Relaxed structures: Fm-3m Pt(111) on I4/mcm CoSn2(100)

16 cells of Pt(111) on 3 of CoSn2(100), with [10-1] along [001]; the film is strained by −2.1% and −2.7% in the plane and +3.4% along its normal. The learned potential PET-MAD placed the film on the substrate, for up to three pairs of terminations. DFT then relaxed up to 6 Å on each side of the interface, with the rest of the substrate held and the rest of the film rigid, and the same atoms of each slab alone.

The interface (Co24Pt96Sn48), relaxed in r2SCAN+rVV10:
168
Lattice="5.4157 0 0 0 18.8695 0 0 0 38.4" pbc="T T F"
Sn 5.414 1.487 6.516
Sn 2.707 4.789 6.526
Sn 5.414 7.777 6.516
Sn 2.707 11.079 6.526
Sn 5.414 14.066 6.516
Sn 2.707 17.369 6.526
Co 1.347 3.14 7.89
Co 4.06 3.138 7.89
Co 1.347 9.43 7.89
Co 4.06 9.428 7.89
Co 1.347 15.72 7.89
Co 4.06 15.718 7.89
Sn 2.705 1.003 8.402
Sn 5.412 5.281 8.404
Sn 2.705 7.293 8.402
Sn 5.412 11.571 8.404
Sn 2.705 13.583 8.402
Sn 5.412 17.861 8.404
Sn 5.414 2.022 9.758
Sn 2.705 4.265 9.754
Sn 5.414 8.312 9.758
Sn 2.705 10.555 9.754
Sn 5.414 14.601 9.758
Sn 2.705 16.844 9.754
Co 1.355 0 10.748
Co 1.355 6.29 10.748
Co 4.061 6.287 10.747
Co 1.355 12.579 10.748
Co 4.061 12.577 10.747
Co 4.061 18.867 10.747
Sn 2.708 2.096 11.776
Sn 0 4.194 11.776
Sn 2.708 8.386 11.776
Sn 0 10.483 11.776
Sn 2.708 14.676 11.776
Sn 0 16.773 11.776
Sn 0 1.049 12.823
Sn 2.708 5.241 12.823
Sn 0 7.338 12.823
Sn 2.708 11.531 12.823
Sn 0 13.628 12.823
Sn 2.708 17.821 12.823
Co 1.366 3.096 13.904
Co 4.049 3.096 13.904
Co 1.341 9.485 13.907
Co 4.074 9.484 13.906
Co 1.354 15.727 13.922
Co 4.061 15.727 13.922
Sn 5.415 5.092 14.785
Sn 2.707 7.489 14.788
Sn 2.707 1.037 14.884
Sn 0 11.543 14.884
Sn 2.708 13.648 14.9
Sn 0 17.807 14.902
Sn 0 2.027 16.119
Sn 2.707 4.159 16.091
Sn -0.001 8.428 16.103
Sn 2.708 10.559 16.114
Sn 0 14.733 16.125
Sn 2.708 16.722 16.128
Co 1.351 6.291 16.523
Co 4.063 6.29 16.523
Co 1.301 12.598 16.858
Co 4.114 12.598 16.858
Co 1.407 18.857 16.867
Co 4.008 18.857 16.867
Sn 2.707 1.976 18.126
Sn 0 10.621 18.145
Sn 2.708 14.387 18.132
Sn 0 17.052 18.126
Sn 5.415 5.191 18.282
Sn 2.707 7.369 18.286
Pt 0 13.323 19.084
Pt 2.708 18.107 19.069
Pt 1.354 15.719 20.166
Pt 4.062 15.718 20.166
Pt 1.345 1.453 20.329
Pt 4.071 1.453 20.329
Pt 2.708 3.826 20.291
Pt 0 8.71 20.283
Pt 0 3.809 20.412
Pt 1.356 6.269 20.37
Pt 4.059 6.269 20.37
Pt 2.708 8.723 20.427
Pt 1.361 11.088 20.364
Pt 4.054 11.088 20.364
Pt 2.707 13.35 20.491
Pt 0 18.062 20.5
Pt 2.708 16.503 22.541
Pt 1.336 14.172 22.638
Pt 4.08 14.172 22.638
Pt 0 16.475 22.646
Pt 0 2.311 22.714
Pt 2.708 2.327 22.698
Pt 1.36 4.702 22.708
Pt 4.055 4.702 22.708
Pt 0 7.095 22.692
Pt 2.708 7.08 22.733
Pt 1.343 9.467 22.724
Pt 4.072 9.467 22.724
Pt 0 11.848 22.682
Pt 2.708 11.817 22.733
Pt 1.375 18.829 22.695
Pt 4.04 18.829 22.695
Pt 2.708 0.805 25.026
Pt 1.354 3.171 25.034
Pt 4.062 3.171 25.034
Pt 0 5.54 25.035
Pt 2.708 5.536 25.04
Pt 1.352 7.904 25.041
Pt 4.064 7.904 25.041
Pt 1.351 12.633 25.029
Pt 4.065 12.633 25.029
Pt 0 14.976 24.987
Pt 2.708 14.983 25.024
Pt 1.358 17.318 25.006
Pt 4.058 17.318 25.006
Pt 0 0.805 25.06
Pt 0 10.268 25.057
Pt 2.708 10.269 25.052
Pt 1.355 1.647 27.362
Pt 4.063 1.647 27.362
Pt 0.001 4.006 27.362
Pt 2.709 4.006 27.362
Pt 1.355 6.364 27.362
Pt 4.063 6.364 27.362
Pt 0.001 8.723 27.362
Pt 2.709 8.723 27.362
Pt 1.355 11.082 27.362
Pt 4.063 11.082 27.362
Pt 0.001 13.441 27.362
Pt 2.709 13.441 27.362
Pt 1.355 15.799 27.362
Pt 4.063 15.799 27.362
Pt 0.001 18.158 27.362
Pt 2.709 18.158 27.362
Pt 1.356 0.071 29.695
Pt 4.064 0.071 29.695
Pt 0.002 2.429 29.695
Pt 2.71 2.429 29.695
Pt 1.356 4.788 29.695
Pt 4.064 4.788 29.695
Pt 0.002 7.147 29.695
Pt 2.71 7.147 29.695
Pt 1.356 9.505 29.695
Pt 4.064 9.505 29.695
Pt 0.002 11.864 29.695
Pt 2.71 11.864 29.695
Pt 1.356 14.223 29.695
Pt 4.064 14.223 29.695
Pt 0.002 16.582 29.695
Pt 2.71 16.582 29.695
Pt 0.002 0.858 32.07
Pt 2.71 0.858 32.07
Pt 1.356 3.216 32.07
Pt 4.064 3.216 32.07
Pt 0.002 5.575 32.07
Pt 2.71 5.575 32.07
Pt 1.356 7.934 32.07
Pt 4.064 7.934 32.07
Pt 0.002 10.292 32.07
Pt 2.71 10.292 32.07
Pt 1.356 12.651 32.07
Pt 4.064 12.651 32.07
Pt 0.002 15.01 32.07
Pt 2.71 15.01 32.07
Pt 1.356 17.368 32.07
Pt 4.064 17.368 32.07

The strained slab of Fm-3m Pt(111) alone (Pt96), relaxed in r2SCAN+rVV10:
96
Lattice="5.4157 0 0 0 18.8695 0 0 0 25.6" pbc="T T F"
Pt 1.311 1.617 6.954
Pt 4.019 1.617 6.954
Pt 2.665 3.976 6.955
Pt 5.373 3.976 6.955
Pt 1.311 6.335 6.955
Pt 4.019 6.335 6.954
Pt 2.665 8.693 6.954
Pt 5.373 8.693 6.954
Pt 1.311 11.052 6.954
Pt 4.019 11.052 6.954
Pt 2.665 13.41 6.954
Pt 5.373 13.41 6.954
Pt 1.311 15.769 6.954
Pt 4.019 15.769 6.954
Pt 2.665 18.128 6.954
Pt 5.373 18.128 6.954
Pt 1.332 0.012 9.305
Pt 4.04 0.012 9.305
Pt 2.686 2.371 9.306
Pt 5.394 2.371 9.305
Pt 1.332 4.729 9.306
Pt 4.04 4.729 9.306
Pt 2.686 7.088 9.306
Pt 5.394 7.088 9.306
Pt 1.332 9.447 9.305
Pt 4.04 9.447 9.305
Pt 2.686 11.805 9.306
Pt 5.394 11.805 9.305
Pt 1.332 14.164 9.306
Pt 4.04 14.164 9.306
Pt 2.686 16.523 9.306
Pt 5.394 16.523 9.306
Pt 2.706 0.795 11.64
Pt 5.413 0.795 11.64
Pt 1.352 3.154 11.64
Pt 4.06 3.154 11.64
Pt 2.706 5.513 11.64
Pt 5.413 5.513 11.64
Pt 1.352 7.871 11.64
Pt 4.059 7.871 11.64
Pt 2.706 10.23 11.64
Pt 5.413 10.23 11.64
Pt 1.352 12.588 11.64
Pt 4.059 12.588 11.64
Pt 2.706 14.947 11.64
Pt 5.413 14.947 11.64
Pt 1.352 17.306 11.64
Pt 4.06 17.306 11.64
Pt 1.362 1.572 13.963
Pt 4.07 1.572 13.963
Pt 0.008 3.931 13.963
Pt 2.716 3.931 13.963
Pt 1.362 6.29 13.963
Pt 4.07 6.29 13.963
Pt 0.008 8.648 13.963
Pt 2.716 8.648 13.963
Pt 1.362 11.007 13.963
Pt 4.07 11.007 13.963
Pt 0.008 13.366 13.963
Pt 2.716 13.366 13.963
Pt 1.362 15.724 13.963
Pt 4.07 15.724 13.963
Pt 0.008 18.083 13.963
Pt 2.716 18.083 13.963
Pt 0.01 2.354 16.296
Pt 2.718 2.354 16.296
Pt 1.364 4.713 16.296
Pt 4.072 4.713 16.296
Pt 0.01 7.072 16.296
Pt 2.718 7.072 16.296
Pt 1.364 9.431 16.296
Pt 4.072 9.431 16.296
Pt 0.01 11.789 16.296
Pt 2.718 11.789 16.296
Pt 1.364 14.148 16.296
Pt 4.072 14.148 16.296
Pt 0.01 16.507 16.296
Pt 2.718 16.507 16.296
Pt 1.364 18.865 16.296
Pt 4.072 18.865 16.296
Pt 0.01 0.783 18.672
Pt 2.718 0.783 18.672
Pt 1.364 3.141 18.672
Pt 4.072 3.141 18.672
Pt 0.01 5.5 18.672
Pt 2.718 5.5 18.672
Pt 1.364 7.859 18.672
Pt 4.072 7.859 18.672
Pt 0.01 10.217 18.672
Pt 2.718 10.217 18.672
Pt 1.364 12.576 18.672
Pt 4.072 12.576 18.672
Pt 0.01 14.935 18.672
Pt 2.718 14.935 18.672
Pt 1.364 17.293 18.672
Pt 4.072 17.293 18.672
